Relaxed structures: Pmmn RuB2(110) on C2/m MgMoO4(110)

4 cells of RuB2(110) on 2 of MgMoO4(110), with [1-1-1] along [001]; the film is strained by +4.0% and +2.9% in the plane and −1.9% along its normal. The learned potential PET-MAD placed the film on the substrate, for up to three pairs of terminations. DFT then relaxed up to 6 Å on each side of the interface, with the rest of the substrate held and the rest of the film rigid, and the same atoms of each slab alone.

The interface (80 B, 24 Mg, 24 Mo, 96 O and 40 Ru atoms), relaxed in r2SCAN+rVV10:
264
Lattice="1.5586 6.8432 0 -13.7734 0 0 0 0 44.8" pbc="T T F"
O -8.261 4.83 7.104
O -1.375 4.83 7.104
O -8.611 0.81 7.335
O -1.724 0.81 7.335
O -6.587 2.544 7.359
O 0.299 2.544 7.359
O -10.639 3.111 7.534
O -3.753 3.111 7.534
O -12.357 5.367 7.539
O -5.47 5.367 7.539
O -11.443 0.213 7.596
O -4.556 0.213 7.596
Mg -8.633 2.883 7.564
Mg -1.746 2.883 7.564
Mg -13.455 0.488 7.731
Mg -6.568 0.488 7.731
Mo -8.282 6.407 7.885
Mo -1.395 6.407 7.885
Mo -12.217 3.679 8.035
Mo -5.33 3.679 8.035
O -8.772 3.067 9.534
O -1.885 3.067 9.534
O -7.988 6.157 9.593
O -1.101 6.157 9.593
O -13.155 0.652 9.689
O -6.268 0.652 9.689
O -12.422 3.63 9.769
O -5.536 3.63 9.769
Mo -9.012 2.995 11.252
Mo -2.126 2.995 11.252
Mo -12.897 0.252 11.36
Mo -6.01 0.252 11.36
Mg -7.749 6.198 11.628
Mg -0.863 6.198 11.628
O -9.775 6.378 11.604
O -2.888 6.378 11.604
O -8.863 1.319 11.736
O -1.976 1.319 11.736
O -10.59 3.532 11.715
O -3.703 3.532 11.715
O -5.69 5.842 11.72
O 1.197 5.842 11.72
Mg -12.572 3.787 11.801
Mg -5.685 3.787 11.801
O -7.788 4.106 12.056
O -0.901 4.106 12.056
O -12.881 1.812 12.258
O -5.995 1.812 12.258
O -7.569 6.262 13.733
O -0.682 6.262 13.733
O -12.662 3.969 13.934
O -5.776 3.969 13.934
Mg -7.879 4.287 14.189
Mg -0.992 4.287 14.189
Mg -12.694 1.882 14.342
Mg -5.808 1.882 14.342
O -7.87 2.239 14.298
O -0.983 2.239 14.298
O -11.593 6.76 14.332
O -4.707 6.76 14.332
O -10.666 1.673 14.421
O -3.779 1.673 14.421
O -9.87 4.514 14.395
O -2.984 4.514 14.395
Mo -9.094 0.965 14.664
Mo -2.208 0.965 14.664
Mo -11.466 5.067 14.804
Mo -4.579 5.067 14.804
O -7.916 4.522 16.19
O -1.029 4.522 16.19
O -8.836 0.556 16.336
O -1.949 0.556 16.336
O -12.446 2.078 16.357
O -5.559 2.078 16.357
O -11.808 4.955 16.504
O -4.921 4.955 16.504
Mo -8.258 4.41 17.89
Mo -1.371 4.41 17.89
Mo -12.188 1.669 18.03
Mo -5.301 1.669 18.03
O -10.616 0.961 18.273
O -3.729 0.961 18.273
O -9.853 4.963 18.298
O -2.967 4.963 18.298
O -13.412 0.395 18.395
O -6.526 0.395 18.395
Mg -8.588 0.752 18.352
Mg -1.701 0.752 18.352
O -8.13 2.718 18.361
O -1.243 2.718 18.361
Mg -11.845 5.19 18.505
Mg -4.958 5.19 18.505
O -7.061 5.509 18.759
O -0.174 5.509 18.759
O -12.154 3.215 18.961
O -5.268 3.215 18.961
O -8.401 0.822 20.436
O -1.514 0.822 20.436
O -11.936 5.372 20.637
O -5.049 5.372 20.637
Mg -7.157 5.683 20.859
Mg -0.268 5.681 20.867
O -2.257 5.964 20.948
O -7.172 3.629 20.977
O -0.289 3.623 20.981
O -9.148 5.942 21.008
O -12.458 1.306 21.126
O -5.575 1.334 21.096
Mg -12 3.276 21.062
Mg -5.105 3.297 21.104
O -9.972 3.057 21.177
O -3.089 3.057 21.203
Mo -8.386 2.362 21.369
Mo -1.503 2.354 21.375
Mo -10.724 6.444 21.52
Mo -3.826 6.469 21.473
O -7.177 5.798 22.839
O -0.35 5.826 22.85
O -1.207 1.912 23.024
O -8.1 1.961 23.034
O -11.835 3.546 23.124
O -4.889 3.594 23.217
O -10.945 6.236 23.232
O -4.02 6.273 23.184
Mo -7.35 5.716 24.564
Mo -0.521 5.694 24.572
Mo -11.553 3.075 24.767
O -3.011 2.441 24.947
O -9.904 2.547 24.933
Mo -4.6 3.121 24.866
Mg -7.834 2.141 25.031
Mg -0.968 2.055 25.016
O -0.291 3.965 24.974
O -8.97 6.165 25.034
O -12.605 1.676 25.099
O -5.729 1.749 25.112
O -6.987 4.033 25.066
O -2.089 6.28 25.055
O -7.719 0.066 25.194
Mg -4.061 6.613 25.153
O 0.725 6.836 25.217
Mg -10.968 6.507 25.254
O -11.59 4.574 25.94
O -4.326 4.743 25.922
B -11.833 4.371 27.388
B -4.171 4.664 27.369
B -5.723 0.857 27.797
B -11.811 1.245 27.781
B -1.877 2.588 27.753
B -7.987 2.933 27.76
B -8.032 6.004 27.805
B -0.298 6.354 27.806
Ru -0.306 4.277 28.046
Ru -7.921 0.838 28.09
Ru -0.321 1.134 28.094
Ru -4.103 2.493 28.106
Ru -10.234 2.769 28.086
Ru -6.479 4.536 28.086
Ru -2.588 6.278 28.052
B -12.404 2.825 28.233
B -8.674 4.446 28.224
Ru -10.211 6.022 28.153
B -10.201 0.67 28.325
B -2.511 1.033 28.298
B -6.371 2.376 28.337
B -2.613 4.085 28.264
B -12.452 5.763 28.339
B -4.78 6.109 28.318
B -11.205 2.88 29.916
B -3.474 3.253 29.928
B 0.367 4.958 29.916
B -3.553 6.281 29.911
B -1.263 1.155 29.957
B -7.307 1.528 29.968
B -7.372 4.572 29.956
B -9.579 6.67 30.003
Ru -3.421 1.031 30.437
Ru 0.419 2.77 30.396
Ru -5.769 3.064 30.43
Ru -9.532 4.467 30.43
Ru -1.96 4.776 30.402
Ru -5.702 6.173 30.413
Ru -11.877 6.481 30.436
Ru -9.602 1.35 30.453
B -5.741 0.873 30.844
B -1.926 2.595 30.842
B -11.851 4.307 30.832
B -4.104 4.696 30.842
B -0.268 6.399 30.845
B -11.768 1.296 30.853
B -7.933 2.986 30.851
B -8.02 6.012 30.852
B -6.661 0.091 32.342
B -10.579 1.417 32.34
B -2.828 1.802 32.342
B -6.746 3.128 32.34
B -12.768 3.513 32.342
B -2.913 4.839 32.34
B -8.935 5.224 32.342
B 0.92 6.55 32.34
Ru -12.746 1.32 32.789
Ru -5.138 1.635 32.793
Ru -8.914 3.031 32.789
Ru -1.305 3.346 32.793
Ru -5.081 4.742 32.789
Ru -11.245 5.057 32.793
Ru -1.248 6.452 32.789
Ru -7.412 6.767 32.793
B -1.283 1.154 33.242
B -7.308 1.535 33.24
B -11.224 2.864 33.242
B -3.475 3.246 33.24
B -7.391 4.575 33.242
B 0.358 4.956 33.24
B -3.558 6.286 33.242
B -9.582 6.667 33.24
B -2.192 0.363 34.724
B -6.114 1.685 34.723
B -12.132 2.073 34.724
B -2.281 3.396 34.723
B -8.299 3.784 34.724
B -12.221 5.106 34.723
B -4.466 5.495 34.724
B -8.388 6.817 34.723
Ru -4.517 0.201 35.145
Ru -8.272 1.604 35.141
Ru -0.684 1.912 35.145
Ru -4.439 3.315 35.141
Ru -10.625 3.623 35.145
Ru -0.606 5.025 35.141
Ru -6.792 5.333 35.145
Ru -10.546 6.736 35.141
B -6.689 0.099 35.61
B -10.576 1.438 35.61
B -2.856 1.81 35.61
B -6.743 3.149 35.61
B -12.796 3.521 35.61
B -2.91 4.86 35.61
B -8.963 5.232 35.61
B 0.923 6.571 35.61
B -5.428 0.232 37.339
B -11.521 0.59 37.336
B -1.595 1.943 37.339
B -7.688 2.3 37.336
B -11.536 3.653 37.339
B -3.855 4.011 37.336
B -7.703 5.364 37.339
B -0.022 5.722 37.336
Ru -7.631 0.122 37.49
Ru -0.027 0.443 37.493
Ru -3.798 1.833 37.49
Ru -9.967 2.154 37.493
Ru 0.035 3.544 37.49
Ru -6.134 3.864 37.493
Ru -9.905 5.254 37.49
Ru -2.301 5.575 37.493
B -9.934 0.037 37.791
B -2.261 0.391 37.788
B -6.101 1.748 37.791
B -12.202 2.102 37.788
B -2.268 3.458 37.791
B -8.369 3.812 37.788
B -12.208 5.169 37.791
B -4.535 5.523 37.788

The strained slab of Pmmn RuB2(110) alone (80 B and 40 Ru atoms), relaxed in r2SCAN+rVV10:
120
Lattice="1.5586 6.8432 0 -13.7734 0 0 0 0 23.04" pbc="T T F"
B -5.71 0.908 6.486
B -11.792 1.271 6.484
B -1.877 2.619 6.486
B -7.959 2.982 6.484
B -11.817 4.33 6.486
B -4.125 4.693 6.484
B -7.984 6.04 6.486
B -0.292 6.404 6.484
Ru -7.908 0.866 6.806
Ru -0.324 1.149 6.808
Ru -4.075 2.577 6.806
Ru -10.264 2.86 6.808
Ru -0.242 4.288 6.806
Ru -6.431 4.57 6.808
Ru -10.182 5.999 6.806
Ru -2.598 6.281 6.808
B -10.193 0.7 6.972
B -2.511 1.059 6.981
B -6.36 2.411 6.972
B -12.451 2.77 6.981
B -2.527 4.121 6.972
B -8.618 4.481 6.981
B 1.306 5.832 6.972
B -4.785 6.191 6.981
B -1.259 1.18 8.677
B -7.311 1.556 8.685
B -11.199 2.891 8.677
B -3.478 3.267 8.685
B -7.366 4.601 8.677
B 0.355 4.978 8.685
B -3.533 6.312 8.677
B -9.585 6.688 8.685
Ru -3.422 1.073 9.151
Ru -9.607 1.375 9.158
Ru 0.411 2.784 9.151
Ru -5.774 3.085 9.158
Ru -9.53 4.495 9.151
Ru -1.941 4.796 9.158
Ru -5.697 6.206 9.151
Ru -11.881 6.507 9.158
B -5.747 0.91 9.571
B -11.767 1.303 9.573
B -1.914 2.621 9.571
B -7.934 3.014 9.573
B -11.855 4.332 9.571
B -4.101 4.725 9.573
B -8.021 6.043 9.571
B -0.268 6.435 9.573
B -6.659 0.12 11.068
B -10.577 1.446 11.067
B -2.826 1.831 11.068
B -6.744 3.157 11.067
B -12.767 3.542 11.068
B -2.911 4.868 11.067
B -8.934 5.253 11.068
B 0.922 6.579 11.067
Ru -12.745 1.349 11.516
Ru -5.136 1.664 11.52
Ru -8.912 3.06 11.516
Ru -1.304 3.375 11.52
Ru -5.079 4.77 11.516
Ru -11.244 5.085 11.52
Ru -1.246 6.481 11.516
Ru -7.411 6.796 11.52
B -1.282 1.182 11.969
B -7.306 1.564 11.967
B -11.222 2.893 11.969
B -3.473 3.274 11.967
B -7.389 4.604 11.969
B 0.36 4.985 11.967
B -3.556 6.315 11.969
B -9.581 6.696 11.967
B -9.945 0.003 13.45
B -6.112 1.714 13.45
B -2.279 3.424 13.45
B -12.22 5.135 13.45
B -2.19 0.391 13.451
B -12.131 2.102 13.451
B -8.298 3.813 13.451
B -4.465 5.524 13.451
Ru -4.516 0.23 13.872
Ru -8.271 1.633 13.867
Ru -0.683 1.941 13.872
Ru -4.438 3.343 13.867
Ru -10.623 3.651 13.872
Ru -0.605 5.054 13.867
Ru -6.79 5.362 13.872
Ru -10.545 6.765 13.867
B -6.687 0.128 14.336
B -10.575 1.467 14.337
B -2.854 1.839 14.336
B -6.742 3.178 14.337
B -12.795 3.55 14.336
B -2.909 4.888 14.337
B -8.961 5.261 14.336
B 0.924 6.599 14.337
B -5.427 0.261 16.066
B -11.52 0.618 16.062
B -1.594 1.971 16.066
B -7.687 2.329 16.062
B -11.534 3.682 16.066
B -3.854 4.04 16.062
B -7.701 5.393 16.066
B -0.021 5.751 16.062
Ru -7.63 0.151 16.217
Ru -0.025 0.471 16.22
Ru -3.797 1.862 16.217
Ru -9.966 2.182 16.22
Ru 0.037 3.572 16.217
Ru -6.133 3.893 16.22
Ru -9.904 5.283 16.217
Ru -2.3 5.604 16.22
B -9.932 0.065 16.518
B -2.26 0.419 16.515
B -6.099 1.776 16.518
B -12.2 2.13 16.515
B -2.266 3.487 16.518
B -8.367 3.841 16.515
B -12.207 5.198 16.518
B -4.534 5.552 16.515
